Relaxed structures: I41/amd GdVO4(100) on Pmn21 Cu2ZnSiS4(010)

1 cell of GdVO4(100) on 1 of Cu2ZnSiS4(010), with [001] along [001]; the film is strained by +1.7% and −3.5% in the plane and +1.1% along its normal. The learned potential PET-MAD placed the film on the substrate, for up to three pairs of terminations. DFT then relaxed up to 6 Å on each side of the interface, with the rest of the substrate held and the rest of the film rigid, and the same atoms of each slab alone.

The interface (12 Cu, 12 Gd, 48 O, 24 S, 6 Si, 12 V and 6 Zn atoms), relaxed in r2SCAN+rVV10:
120
Lattice="6.0986 0 0 0 7.283 0 0 0 53.76" pbc="T T F"
S 0.712 1.728 7.219
S 0.714 5.562 7.217
Cu 2.787 1.819 7.908
Cu 2.786 5.462 7.911
S 4.014 0 8.238
Si 0.075 0.003 8.302
Zn 0.134 3.647 8.441
S 3.852 3.641 8.58
S 0.755 0.004 10.352
Zn 3.095 0.002 10.398
S 0.959 3.643 10.622
Si 3.098 3.643 10.58
Cu 6.093 1.79 11.536
Cu 6.092 5.499 11.534
S 3.828 1.901 11.599
S 3.828 5.387 11.598
S 0.771 1.729 13.697
Cu 3.031 1.84 13.741
Cu 3.031 5.443 13.741
S 0.771 5.554 13.697
Si 0.045 0 14.743
S 4.003 0 14.68
Zn 0.037 3.642 14.862
S 3.802 3.642 14.911
S 0.752 0 16.757
Zn 3.087 0 16.806
Si 3.094 3.642 16.925
S 0.954 3.642 16.988
Cu 6.08 1.802 17.927
Cu 6.08 5.481 17.927
S 3.82 1.912 17.971
S 3.82 5.37 17.971
S 0.784 1.727 20.064
Cu 3.044 1.84 20.132
Cu 3.047 5.434 20.137
S 0.785 5.557 20.069
Si 0.058 0.003 21.12
S 4.012 7.281 21.069
Zn 0.055 3.641 21.216
S 3.822 3.632 21.314
S 0.777 0.013 23.13
Zn 3.112 0.022 23.198
S 0.975 3.632 23.328
Si 3.111 3.635 23.333
Cu 6.022 5.465 24.089
Cu 6.072 1.827 24.228
S 3.829 1.907 24.414
S 3.781 5.385 24.374
O 0.955 1.758 26.021
O 0.296 5.472 26.058
O 4.883 0.456 27.292
Gd 2.912 1.798 27.334
V 5.969 1.779 27.32
O 4.907 3.124 27.319
O 2.464 4.098 27.293
V 1.398 5.441 27.328
O 2.482 6.766 27.304
Gd 4.449 5.423 27.368
O 0.939 1.774 28.654
O 0.341 5.436 28.674
O 3.385 1.788 29.61
O 3.982 5.423 29.619
O 5.507 0.454 30.94
Gd 1.398 1.783 30.933
V 4.449 1.784 30.94
O 5.508 3.113 30.945
V 2.916 5.425 30.948
Gd 5.97 5.425 30.939
O 1.861 4.094 30.954
O 1.862 6.756 30.953
O 3.381 1.779 32.264
O 3.99 5.427 32.265
O 0.941 1.784 33.227
O 0.332 5.424 33.228
O 4.907 0.456 34.554
Gd 2.921 1.781 34.554
V 5.97 1.784 34.555
O 4.899 3.107 34.555
O 2.468 4.097 34.552
V 1.402 5.423 34.555
Gd 4.451 5.424 34.555
O 2.467 6.751 34.557
O 0.941 1.786 35.883
O 0.332 5.421 35.882
O 3.382 1.783 36.845
O 3.99 5.425 36.845
O 5.518 0.455 38.169
Gd 1.401 1.782 38.172
V 4.451 1.782 38.172
O 5.517 3.109 38.174
O 1.858 4.098 38.172
V 2.921 5.426 38.172
Gd 5.97 5.423 38.172
O 1.85 6.749 38.172
O 3.381 1.779 39.499
O 3.99 5.427 39.5
O 0.941 1.784 40.462
O 0.332 5.424 40.463
O 4.905 0.451 41.756
Gd 2.924 1.783 41.781
V 5.959 1.782 41.767
O 4.901 3.112 41.756
O 2.47 4.093 41.753
V 1.415 5.424 41.767
Gd 4.45 5.424 41.779
O 2.471 6.755 41.757
O 0.95 1.784 43.084
O 0.325 5.42 43.082
O 3.409 1.781 44.025
O 3.967 5.419 44.023
Gd 1.426 1.778 45.27
Gd 5.948 5.421 45.27
V 4.437 1.78 45.417
V 2.939 5.421 45.416
O 5.549 0.462 45.462
O 5.55 3.098 45.465
O 1.828 4.103 45.462
O 1.826 6.738 45.461
O 3.273 1.777 46.604
O 4.101 5.424 46.606

The strained slab of I41/amd GdVO4(100) alone (12 Gd, 48 O and 12 V atoms), relaxed in r2SCAN+rVV10:
72
Lattice="6.0986 0 0 0 7.283 0 0 0 33.6" pbc="T T F"
O 1.041 1.782 6.488
O 0.243 5.424 6.489
O 4.892 0.46 7.652
V 5.998 1.782 7.693
O 4.892 3.104 7.651
O 2.491 4.101 7.651
V 1.385 5.423 7.694
O 2.491 6.746 7.652
Gd 2.913 1.782 7.833
Gd 4.47 5.423 7.833
O 0.913 1.783 9.09
O 0.371 5.423 9.09
O 3.382 1.783 10.058
O 4 5.424 10.058
O 5.511 0.452 11.39
Gd 1.397 1.783 11.364
V 4.456 1.782 11.385
O 5.51 3.114 11.392
O 1.872 4.093 11.393
V 2.926 5.425 11.385
Gd 5.985 5.424 11.364
O 1.871 6.756 11.39
O 3.386 1.78 12.701
O 3.995 5.428 12.702
O 0.946 1.784 13.664
O 0.337 5.425 13.664
O 4.912 0.457 14.991
Gd 2.926 1.782 14.991
V 5.975 1.785 14.991
O 4.904 3.108 14.992
O 2.474 4.097 14.988
V 1.407 5.424 14.991
Gd 4.456 5.425 14.991
O 2.473 6.751 14.993
O 0.946 1.786 16.319
O 0.337 5.421 16.318
O 3.387 1.783 17.282
O 3.995 5.426 17.281
O 5.523 0.456 18.606
Gd 1.406 1.783 18.609
V 4.456 1.782 18.609
O 5.522 3.11 18.611
O 1.863 4.098 18.608
V 2.926 5.426 18.609
Gd 5.975 5.423 18.608
O 1.855 6.75 18.609
O 3.386 1.78 19.936
O 3.995 5.428 19.936
O 0.946 1.784 20.898
O 0.337 5.425 20.899
O 4.91 0.452 22.193
Gd 2.929 1.783 22.218
V 5.964 1.783 22.204
O 4.906 3.112 22.193
O 2.475 4.093 22.189
V 1.42 5.425 22.203
Gd 4.455 5.425 22.216
O 2.476 6.755 22.194
O 0.955 1.784 23.52
O 0.33 5.42 23.519
O 3.414 1.782 24.462
O 3.972 5.42 24.46
Gd 1.431 1.778 25.706
Gd 5.953 5.421 25.707
O 5.554 0.462 25.898
V 4.442 1.781 25.854
O 5.555 3.099 25.901
O 1.833 4.103 25.898
V 2.944 5.421 25.852
O 1.831 6.738 25.898
O 3.278 1.778 27.041
O 4.106 5.425 27.042
